Relaxed structures from a DFT study of the Σ31 (651)[-111] symmetric tilt grain boundary in bcc Mo

They can include metastable forms and reference structures, such as a clean host or a free molecule. Learned potentials proposed many of the starting structures, and made any amorphous part.

One form of the boundary (Mo62), relaxed in r2SCAN:
62
Lattice="2.7287 0 0 -0.9096 14.3236 0 0 0 25.2292" pbc="T T T"
Mo 1.586 12.356 0.352
Mo 1.556 0.588 0.806
Mo 0.663 3.122 1.106
Mo -0.215 5.654 1.375
Mo 1.618 8.198 1.78
Mo 0.682 10.743 2.279
Mo -0.254 13.287 2.778
Mo 2.489 1.508 3.184
Mo 1.611 4.04 3.452
Mo 0.718 6.574 3.752
Mo -0.221 9.129 4.206
Mo 1.557 11.626 4.71
Mo 0.644 14.238 5.222
Mo 0.697 2.451 5.589
Mo -0.154 4.974 5.767
Mo 1.668 7.56 6.086
Mo 0.579 9.912 6.791
Mo -0.372 12.45 7.026
Mo 2.489 0.975 7.71
Mo 0.844 6.147 7.949
Mo 1.737 3.581 7.976
Mo 1.282 10.743 9.197
Mo 0.389 13.309 9.224
Mo 2.034 8.137 9.463
Mo 0.083 5.288 10.146
Mo 1.033 2.75 10.382
Mo 2.122 0.399 11.087
Mo -0.609 12.135 11.405
Mo 0.242 9.613 11.584
Mo 1.099 7.076 11.951
Mo 2.012 4.465 12.463
Mo 0.234 1.967 12.967
Mo 0.263 13.736 13.421
Mo 1.156 11.202 13.721
Mo 2.034 8.669 13.989
Mo 0.201 6.126 14.395
Mo 1.137 3.581 14.894
Mo 2.073 1.036 15.393
Mo -0.67 12.816 15.798
Mo 0.208 10.284 16.067
Mo 1.101 7.749 16.367
Mo 2.04 5.195 16.821
Mo 0.262 2.697 17.325
Mo 1.175 0.085 17.836
Mo 1.122 11.873 18.203
Mo 1.973 9.35 18.382
Mo 0.152 6.763 18.701
Mo 1.24 4.412 19.405
Mo 2.191 1.874 19.641
Mo -0.67 13.349 20.324
Mo 0.975 8.176 20.564
Mo 0.082 10.742 20.591
Mo 1.43 1.015 21.838
Mo 0.537 3.58 21.811
Mo -0.215 6.187 22.078
Mo 1.736 9.036 22.761
Mo 0.786 11.574 22.997
Mo -0.303 13.925 23.701
Mo 2.428 2.188 24.02
Mo 1.577 4.711 24.199
Mo 0.72 7.247 24.566
Mo -0.192 9.859 25.078

One form of the boundary (Mo60), relaxed in r2SCAN:
60
Lattice="2.7287 0 0 -0.9096 14.3236 0 0 0 24.3302" pbc="T T T"
Mo 1.167 9.421 0.277
Mo 0.246 11.963 0.819
Mo 0.275 0.137 1.28
Mo 2.136 2.66 1.565
Mo 1.217 5.233 1.796
Mo 0.257 7.809 2.215
Mo 2.018 10.28 2.707
Mo 1.158 12.911 3.338
Mo 1.274 1.112 3.757
Mo 0.371 3.673 3.84
Mo 2.172 6.24 4.061
Mo 1.016 8.54 4.829
Mo 0.013 11.032 5.014
Mo 1.343 4.973 5.993
Mo 2.305 2.446 6.068
Mo -0.377 14.276 6.162
Mo 0.761 12.01 7.125
Mo 1.672 9.457 7.217
Mo -0.272 6.891 7.539
Mo 0.568 4.128 8.205
Mo 1.508 1.604 8.457
Mo 1.564 13.527 8.99
Mo -0.233 10.953 9.362
Mo 0.651 8.409 9.603
Mo 1.535 5.864 10.019
Mo 2.464 3.262 10.535
Mo 0.636 0.769 10.975
Mo 0.632 12.582 11.372
Mo 1.541 10.029 11.666
Mo -0.276 7.463 11.997
Mo 0.652 4.903 12.442
Mo 1.573 2.361 12.984
Mo 1.544 14.186 13.445
Mo -0.317 11.664 13.73
Mo 0.602 9.09 13.961
Mo 1.562 6.514 14.38
Mo -0.199 4.044 14.872
Mo 0.661 1.413 15.503
Mo 0.545 13.211 15.922
Mo 1.448 10.65 16.005
Mo -0.353 8.083 16.226
Mo 0.803 5.783 16.994
Mo 1.806 3.292 17.179
Mo 0.476 9.35 18.158
Mo -0.486 11.878 18.233
Mo 2.196 0.048 18.327
Mo 1.059 2.314 19.29
Mo 0.147 4.866 19.382
Mo 2.092 7.432 19.704
Mo 1.251 10.196 20.37
Mo 0.311 12.719 20.622
Mo 0.255 0.796 21.155
Mo 2.053 3.371 21.527
Mo 1.168 5.914 21.768
Mo 0.285 8.46 22.184
Mo -0.645 11.061 22.7
Mo 1.183 13.554 23.14
Mo 1.187 1.742 23.537
Mo 0.279 4.295 23.831
Mo 2.095 6.861 24.163

One form of the boundary (Mo60), relaxed in r2SCAN:
60
Lattice="2.7287 0 0 -0.9096 14.3236 0 0 0 24.4205" pbc="T T T"
Mo 0.656 10.362 0.258
Mo -0.252 12.963 0.782
Mo 2.527 1.172 1.184
Mo 1.661 3.709 1.378
Mo 0.748 6.304 1.689
Mo -0.334 8.657 2.361
Mo 1.454 11.181 2.586
Mo 0.685 14.035 3.296
Mo 0.832 2.312 3.57
Mo -0.067 4.877 3.552
Mo 0.377 9.474 4.768
Mo -0.521 12.039 4.786
Mo 1.139 6.874 5.042
Mo 1.909 4.02 5.752
Mo 0.121 1.495 5.978
Mo 0.294 13.466 6.649
Mo 1.206 10.871 6.96
Mo 2.073 8.334 7.155
Mo 0.203 5.802 7.556
Mo 1.111 3.2 8.08
Mo 2.042 0.714 8.55
Mo -0.662 12.488 8.968
Mo 0.245 9.924 9.254
Mo 1.133 7.378 9.578
Mo 2.043 4.845 10.018
Mo 0.231 2.317 10.531
Mo 0.231 14.107 10.971
Mo 1.119 11.562 11.295
Mo 2.027 8.997 11.581
Mo 0.231 6.448 11.998
Mo 1.163 3.962 12.468
Mo 2.071 1.36 12.992
Mo -0.708 13.151 13.394
Mo 0.158 10.615 13.588
Mo 1.071 8.02 13.899
Mo 2.153 5.667 14.571
Mo 0.365 3.142 14.796
Mo 1.135 0.288 15.506
Mo 1.886 9.447 15.762
Mo 0.987 12.012 15.78
Mo 2.341 2.285 16.996
Mo 1.442 4.85 16.978
Mo 0.68 7.45 17.252
Mo -0.09 10.304 17.963
Mo 1.698 12.829 18.188
Mo 1.526 0.858 18.859
Mo 0.613 3.453 19.17
Mo -0.254 5.99 19.365
Mo 1.617 8.522 19.766
Mo 0.708 11.124 20.29
Mo -0.223 13.61 20.761
Mo 2.482 1.835 21.178
Mo 1.574 4.4 21.464
Mo 0.686 6.945 21.788
Mo -0.224 9.479 22.228
Mo 1.588 12.006 22.741
Mo 1.588 0.217 23.181
Mo 0.7 2.762 23.505
Mo -0.208 5.327 23.791
Mo 1.588 7.876 24.208

One form of the boundary (Mo64), relaxed in r2SCAN:
64
Lattice="2.7287 0 0 -0.9096 14.3236 0 0 0 26.0459" pbc="T T T"
Mo 1.518 13.588 0.094
Mo 1.518 1.787 0.601
Mo 0.567 4.268 1.074
Mo -0.369 6.843 1.337
Mo 1.467 9.508 1.747
Mo 0.635 12.031 2.086
Mo 0.686 0.258 2.519
Mo 2.36 2.627 3.243
Mo 1.418 5.152 3.432
Mo 0.487 7.75 3.557
Mo -0.279 10.633 4.171
Mo 1.702 13.189 4.424
Mo 0.402 3.609 5.689
Mo 2.245 6.206 5.683
Mo 1.331 8.742 5.674
Mo 1.18 0.999 6.001
Mo 1.087 12.656 6.78
Mo -0.553 10.263 7.44
Mo 0.383 7.635 7.82
Mo 1.283 5.08 7.935
Mo 2.142 2.555 8.147
Mo 0.273 0.081 8.605
Mo 0.311 11.885 9.262
Mo 1.258 9.3 9.745
Mo 2.186 6.696 10.078
Mo 0.344 4.151 10.307
Mo 1.228 1.658 10.653
Mo 1.206 13.489 11.148
Mo -0.586 10.941 11.671
Mo 0.345 8.38 12.065
Mo 1.269 5.778 12.403
Mo 2.142 3.24 12.707
Mo 0.301 0.736 13.117
Mo 0.301 12.536 13.624
Mo 1.252 10.056 14.097
Mo 2.189 7.481 14.36
Mo 0.352 4.816 14.77
Mo 1.184 2.292 15.109
Mo 1.133 14.066 15.542
Mo -0.54 11.696 16.266
Mo 0.401 9.172 16.455
Mo 1.332 6.574 16.58
Mo 2.098 3.69 17.194
Mo 0.117 1.135 17.446
Mo 0.488 5.581 18.697
Mo -0.425 8.117 18.706
Mo 1.417 10.715 18.712
Mo 0.639 13.325 19.024
Mo 0.732 1.667 19.803
Mo 2.372 4.06 20.463
Mo 1.436 6.688 20.843
Mo 0.536 9.244 20.958
Mo -0.323 11.768 21.17
Mo 1.546 14.242 21.628
Mo 1.508 2.439 22.285
Mo 0.561 5.024 22.768
Mo -0.367 7.628 23.1
Mo 1.475 10.172 23.33
Mo 0.591 12.665 23.676
Mo 0.613 0.834 24.171
Mo 2.405 3.383 24.694
Mo 1.474 5.944 25.088
Mo 0.55 8.545 25.426
Mo -0.323 11.083 25.73

The cleaved cell (Mo62), relaxed in r2SCAN:
62
Lattice="2.7287 0 0 -0.9096 14.3236 0 0 0 38.2292" pbc="T T F"
Mo 0.204 5.295 6.979
Mo 1.102 2.828 7.338
Mo 2.041 0.328 7.737
Mo -0.722 12.164 8.113
Mo 0.173 9.606 8.457
Mo 1.102 7.059 8.716
Mo 2.062 4.489 9.194
Mo 0.228 1.944 9.644
Mo 0.218 13.737 10.06
Mo 1.107 11.226 10.4
Mo 2.04 8.685 10.725
Mo 0.228 6.134 11.135
Mo 1.14 3.563 11.626
Mo 2.051 1.024 12.086
Mo -0.7 12.821 12.479
Mo 0.171 10.295 12.775
Mo 1.084 7.746 13.104
Mo 2.028 5.183 13.559
Mo 0.254 2.688 14.038
Mo 1.165 0.09 14.536
Mo 1.101 11.891 14.912
Mo 1.952 9.366 15.099
Mo 0.136 6.77 15.418
Mo 1.239 4.415 16.124
Mo 2.18 1.876 16.352
Mo -0.696 13.355 17.042
Mo 0.952 8.177 17.286
Mo 0.06 10.744 17.308
Mo 0.523 3.607 18.538
Mo 1.421 1.039 18.551
Mo -0.224 6.207 18.825
Mo 1.72 9.026 19.485
Mo 0.778 11.562 19.71
Mo -0.311 13.924 20.391
Mo 2.411 2.2 20.732
Mo 1.556 4.723 20.937
Mo 0.704 7.245 21.314
Mo -0.198 9.842 21.804
Mo 1.592 12.346 22.275
Mo 1.551 0.598 22.718
Mo 0.645 3.151 23.059
Mo -0.228 5.674 23.371
Mo 1.609 8.192 23.768
Mo 0.69 10.72 24.225
Mo -0.257 13.273 24.661
Mo 2.472 1.503 25.076
Mo 1.562 4.044 25.438
Mo 0.674 6.571 25.795
Mo -0.227 9.101 26.194
Mo 1.589 11.654 26.614
Mo 0.688 14.218 27.08
Mo 0.685 2.434 27.478
Mo -0.243 4.966 27.839
Mo 1.586 7.488 28.209
Mo 0.679 10.029 28.617
Mo -0.214 12.58 29.041
Mo 2.472 0.823 29.493
Mo 1.559 3.361 29.763
Mo 0.665 5.919 30.135
Mo -0.225 8.413 30.519
Mo 1.547 10.925 30.912
Mo 0.648 13.39 31.25

The cleaved cell (Mo62), relaxed in r2SCAN:
62
Lattice="2.7287 0 0 -0.9096 14.3236 0 0 0 38.2292" pbc="T T F"
Mo 0.21 12.977 7
Mo 1.094 10.511 7.31
Mo 2.05 7.984 7.685
Mo 0.24 5.465 8.078
Mo 1.148 2.896 8.487
Mo 2.047 0.379 8.777
Mo -0.657 12.154 9.21
Mo 0.221 9.607 9.59
Mo 1.143 7.047 9.976
Mo 2.062 4.507 10.379
Mo 0.276 1.973 10.798
Mo 0.262 13.781 11.214
Mo 1.135 11.247 11.629
Mo 2.042 8.69 11.974
Mo 0.231 6.125 12.371
Mo 1.158 3.568 12.789
Mo 2.072 1.039 13.253
Mo -0.686 12.85 13.667
Mo 0.208 10.329 13.989
Mo 1.121 7.776 14.328
Mo 2.075 5.203 14.763
Mo 0.279 2.705 15.215
Mo 1.183 0.116 15.71
Mo 1.123 11.915 16.097
Mo 1.977 9.386 16.31
Mo 0.166 6.781 16.644
Mo 1.258 4.419 17.318
Mo 2.194 1.888 17.535
Mo -0.668 13.387 18.214
Mo 0.986 8.216 18.492
Mo 0.085 10.785 18.505
Mo 1.441 1.055 19.738
Mo 0.54 3.623 19.724
Mo -0.214 6.225 20.015
Mo 1.739 9.049 20.695
Mo 0.804 11.581 20.911
Mo -0.289 13.942 21.585
Mo 2.431 2.224 21.919
Mo 1.578 4.753 22.133
Mo 0.728 7.278 22.52
Mo -0.176 9.867 23.015
Mo 1.62 12.365 23.466
Mo 1.575 0.615 23.901
Mo 0.662 3.167 24.24
Mo -0.231 5.688 24.562
Mo 1.618 8.2 24.976
Mo 0.704 10.73 25.44
Mo -0.224 13.286 25.858
Mo 2.497 1.529 26.255
Mo 1.59 4.085 26.6
Mo 0.717 6.619 27.015
Mo -0.178 9.134 27.431
Mo 1.607 11.669 27.85
Mo 0.689 14.208 28.254
Mo 0.676 2.445 28.639
Mo -0.202 4.992 29.02
Mo 1.593 7.541 29.452
Mo 0.693 10.058 29.743
Mo -0.215 12.627 30.151
Mo 2.505 0.822 30.544
Mo 1.549 3.349 30.919
Mo 0.665 5.815 31.229
